Relaxed crystal structures

AgAu4Zn2Al (P4/mmm), relaxed in r2SCAN+rVV10:
{"group": "P4/mmm", "cell": {"a": 4.336, "c": 6.792}, "sites": [["Ag", "1a", 0, 0, 0], ["Al", "1d", 0.5, 0.5, 0.5], ["Zn", "1c", 0.5, 0.5, 0], ["Zn", "1b", 0, 0, 0.5], ["Au", "4i", 0, 0.5, 0.2669]]}

Ni4AgZn4Al (P4/mmm), relaxed in r2SCAN+rVV10:
{"group": "P4/mmm", "cell": {"a": 2.789, "c": 15.754}, "sites": [["Al", "1a", 0, 0, 0], ["Ni", "2h", 0.5, 0.5, 0.0913], ["Zn", "2g", 0, 0, 0.1875], ["Ni", "2h", 0.5, 0.5, 0.2815], ["Zn", "2g", 0, 0, 0.376], ["Ag", "1d", 0.5, 0.5, 0.5]]}

Ni4AgZn4Al (P4/m), relaxed in r2SCAN+rVV10:
{"group": "P4/m", "cell": {"a": 6.691, "c": 2.731}, "sites": [["Ag", "1a", 0, 0, 0], ["Al", "1d", 0.5, 0.5, 0.5], ["Ni", "4j", 0.38, 0.2181, 0], ["Zn", "4k", 0.0964, 0.3335, 0.5]]}

Pd3AgAuZn4Al (P4mm), relaxed in r2SCAN+rVV10:
{"group": "P4mm", "cell": {"a": 3.039, "c": 15.643}, "sites": [["Al", "1a", 0, 0, 0], ["Pd", "1b", 0.5, 0.5, 0.0944], ["Zn", "1a", 0, 0, 0.1937], ["Au", "1b", 0.5, 0.5, 0.299], ["Zn", "1a", 0, 0, 0.4051], ["Pd", "1b", 0.5, 0.5, 0.5005], ["Zn", "1a", 0, 0, 0.5948], ["Ag", "1b", 0.5, 0.5, 0.7015], ["Zn", "1a", 0, 0, 0.8074], ["Pd", "1b", 0.5, 0.5, 0.9056]]}

AgAu6Zn2Al (P4/mmm), relaxed in r2SCAN+rVV10:
{"group": "P4/mmm", "cell": {"a": 2.985, "c": 18.153}, "sites": [["Ag", "1a", 0, 0, 0], ["Au", "2g", 0, 0, 0.4091], ["Au", "2h", 0.5, 0.5, 0.1093], ["Au", "2h", 0.5, 0.5, 0.2927], ["Zn", "2g", 0, 0, 0.2015], ["Al", "1d", 0.5, 0.5, 0.5]]}

AgAu6Cd2In (Pmmm), no spin, relaxed in r2SCAN+rVV10:
{"group": "Pmmm", "cell": {"a": 3.1, "b": 3.945, "c": 14.749}, "sites": [["In", "1a", 0, 0, 0], ["Au", "2t", 0.5, 0.5, 0.101], ["Au", "2q", 0, 0, 0.204], ["Cd", "2t", 0.5, 0.5, 0.3016], ["Au", "2q", 0, 0, 0.4027], ["Ag", "1h", 0.5, 0.5, 0.5]]}

Ir2AgZn6Al (R-3m), relaxed in r2SCAN+rVV10:
{"group": "R-3m", "cell": {"a": 4.264, "c": 26.436}, "sites": [["Al", "3a", 0, 0, 0], ["Zn", "6c", 0, 0, 0.0984], ["Zn", "6c", 0, 0, 0.2002], ["Ir", "6c", 0, 0, 0.2987], ["Zn", "6c", 0, 0, 0.397], ["Ag", "3b", 0, 0, 0.5]]}

Ir2Cu2AgZn4Al (R-3m), relaxed in r2SCAN+rVV10:
{"group": "R-3m", "cell": {"a": 4.201, "c": 26.277}, "sites": [["Al", "3a", 0, 0, 0], ["Cu", "6c", 0, 0, 0.0972], ["Zn", "6c", 0, 0, 0.2023], ["Ir", "6c", 0, 0, 0.2998], ["Zn", "6c", 0, 0, 0.3999], ["Ag", "3b", 0, 0, 0.5]]}

AgAu6Zn2Al (P21), relaxed in r2SCAN+rVV10:
{"group": "P2_1", "cell": {"a": 6.731, "b": 7.117, "c": 6.834, "beta": 90.1}, "sites": [["Al", "2a", 0.6663, 0.69, 0.4375], ["Zn", "2a", 0.1844, 0.8099, 0.0631], ["Zn", "2a", 0.0613, 0.0469, 0.8019], ["Au", "2a", 0.5684, 0.4452, 0.6877], ["Ag", "2a", 0.1102, 0.1927, 0.214], ["Au", "2a", 0.6529, 0.2957, 0.2906], ["Au", "2a", 0.435, 0.1324, 0.9383], ["Au", "2a", 0.9814, 0.3423, 0.576], ["Au", "2a", 0.2013, 0.4632, 0.9195], ["Au", "2a", 0.7069, 0.0257, 0.6259]]}

AgAu6Zn2Al (P4mm), relaxed in r2SCAN+rVV10:
{"group": "P4mm", "cell": {"a": 3.02, "c": 17.714}, "sites": [["Al", "1a", 0, 0, 0], ["Au", "1b", 0.5, 0.5, 0.0911], ["Ag", "1a", 0, 0, 0.203], ["Au", "1b", 0.5, 0.5, 0.3125], ["Zn", "1a", 0, 0, 0.4043], ["Au", "1b", 0.5, 0.5, 0.4957], ["Au", "1a", 0, 0, 0.6098], ["Zn", "1b", 0.5, 0.5, 0.7016], ["Au", "1a", 0, 0, 0.793], ["Au", "1b", 0.5, 0.5, 0.9096]]}
